Relaxed crystal structures

KAg3Cd(CN)6 (P312), relaxed in r2SCAN:
{"group": "P312", "cell": {"a": 6.792, "c": 8.456}, "sites": [["K", "1a", 0, 0, 0], ["Ag", "3k", 0.8265, 0.1735, 0.5], ["Cd", "1c", "1/3", "2/3", 0], ["C", "6l", 0.3382, 0.0225, 0.2893], ["N", "6l", 0.0649, 0.3928, 0.1692]]}

Ag3Co(CN)6 (C2/m), relaxed in PBEsol:
{"group": "C2/m", "cell": {"a": 6.512, "b": 12.633, "c": 6.453, "beta": 101.26}, "sites": [["Co", "2a", 0, 0, 0], ["Ag", "2d", 0.5, 0, 0.5], ["Ag", "4h", 0, 0.273, 0.5], ["C", "4i", 0.7919, 0, 0.1583], ["N", "4i", 0.6703, 0, 0.2684], ["C", "8j", 0.1331, 0.105, 0.1774], ["N", "8j", 0.212, 0.1717, 0.2926]]}

KAg(CN)2 (R-3), relaxed in r2SCAN:
{"group": "R-3", "cell": {"a": 7.234, "c": 26.871}, "sites": [["K", "3a", 0, 0, 0], ["K", "6c", 0, 0, 0.3375], ["Ag", "9d", 0.5, 0, 0.5], ["C", "18f", 0.3357, 0.0612, 0.0965], ["N", "18f", 0.3368, 1.0067, 0.0558]]}

K2Ag(CN)2 (I4/mmm), relaxed in r2SCAN:
{"group": "I4/mmm", "cell": {"a": 4.314, "c": 36.252}, "sites": [["Ag", "4e", 0, 0, 0.0353], ["C", "4e", 0, 0, 0.0934], ["N", "4e", 0, 0, 0.1257], ["K", "4e", 0, 0, 0.2018], ["C", "4e", 0, 0, 0.2853], ["N", "4e", 0, 0, 0.3175], ["K", "4e", 0, 0, 0.3975]]}

K2Ag(CN)2 (P-1), relaxed in r2SCAN:
{"group": "P-1", "cell": {"a": 6.856, "b": 6.093, "c": 9.774, "alpha": 79.88, "beta": 89.68, "gamma": 84.51}, "sites": [["Ag", "2i", 0.3849, 0.9561, 0.4093], ["N", "2i", 0.2348, 0.9295, 0.217], ["C", "2i", 0.2392, 0.9684, 0.0953], ["K", "2i", 0.7954, 0.9549, 0.2103], ["K", "2i", 0.2866, 0.4521, 0.1541], ["C", "2i", 0.8552, 0.4711, 0.1774], ["N", "2i", 0.6948, 0.4451, 0.1485]]}

K2BaAg2(CN)4 (I-4m2), relaxed in r2SCAN:
{"group": "I-4m2", "cell": {"a": 6.306, "c": 15.027}, "sites": [["Ba", "2b", 0, 0, 0.5], ["K", "2c", 0, 0.5, 0.25], ["K", "2d", 0, 0.5, 0.75], ["Ag", "4e", 0, 0, 0.0839], ["N", "4e", 0, 0, 0.2297], ["C", "4e", 0, 0, 0.3074], ["C", "4f", 0, 0.5, 0.0216], ["N", "4f", 0, 0.5, 0.9435]]}

K2Ag(CN)2 (I4/mmm), relaxed in r2SCAN:
{"group": "I4/mmm", "cell": {"a": 4.31, "c": 36.712}, "sites": [["Ag", "4e", 0, 0, 0.0343], ["N", "4e", 0, 0, 0.094], ["C", "4e", 0, 0, 0.1259], ["K", "4e", 0, 0, 0.204], ["C", "4e", 0, 0, 0.2868], ["N", "4e", 0, 0, 0.3186], ["K", "4e", 0, 0, 0.4001]]}

K3Ag(CN)3 (P-1), relaxed in r2SCAN:
{"group": "P-1", "cell": {"a": 6.804, "b": 6.066, "c": 13.227, "alpha": 97.45, "beta": 82.64, "gamma": 88.12}, "sites": [["Ag", "2i", 0.3825, 0.4257, 0.4382], ["N", "2i", 0.24, 0.3215, 0.3021], ["C", "2i", 0.2352, 0.3053, 0.2133], ["K", "2i", 0.7817, 0.3295, 0.2573], ["K", "2i", 0.2889, 0.8179, 0.2602], ["K", "2i", 0.2377, 0.2434, -0.0131], ["C", "2i", 0.8609, 0.8288, 0.2548], ["N", "2i", 0.6992, 0.822, 0.2338], ["C", "2i", 0.3017, 0.7546, 0.0241], ["N", "2i", 0.1959, 0.7327, 0.9608]]}

K3Ag(CN)3 (P-1), relaxed in PBEsol:
{"group": "P-1", "cell": {"a": 6.782, "b": 6.064, "c": 13.31, "alpha": 98.47, "beta": 82.13, "gamma": 87.43}, "sites": [["Ag", "2i", 0.3891, 0.4403, 0.4336], ["N", "2i", 0.2538, 0.3508, 0.2999], ["C", "2i", 0.231, 0.3249, 0.213], ["K", "2i", 0.7854, 0.3473, 0.254], ["K", "2i", 0.2891, 0.8385, 0.2543], ["K", "2i", 0.2374, 0.2452, 0.9896], ["C", "2i", 0.8623, 0.8524, 0.2487], ["N", "2i", 0.7008, 0.821, 0.2294], ["C", "2i", 0.3059, 0.7591, 0.0227], ["N", "2i", 0.1962, 0.7284, 0.9616]]}
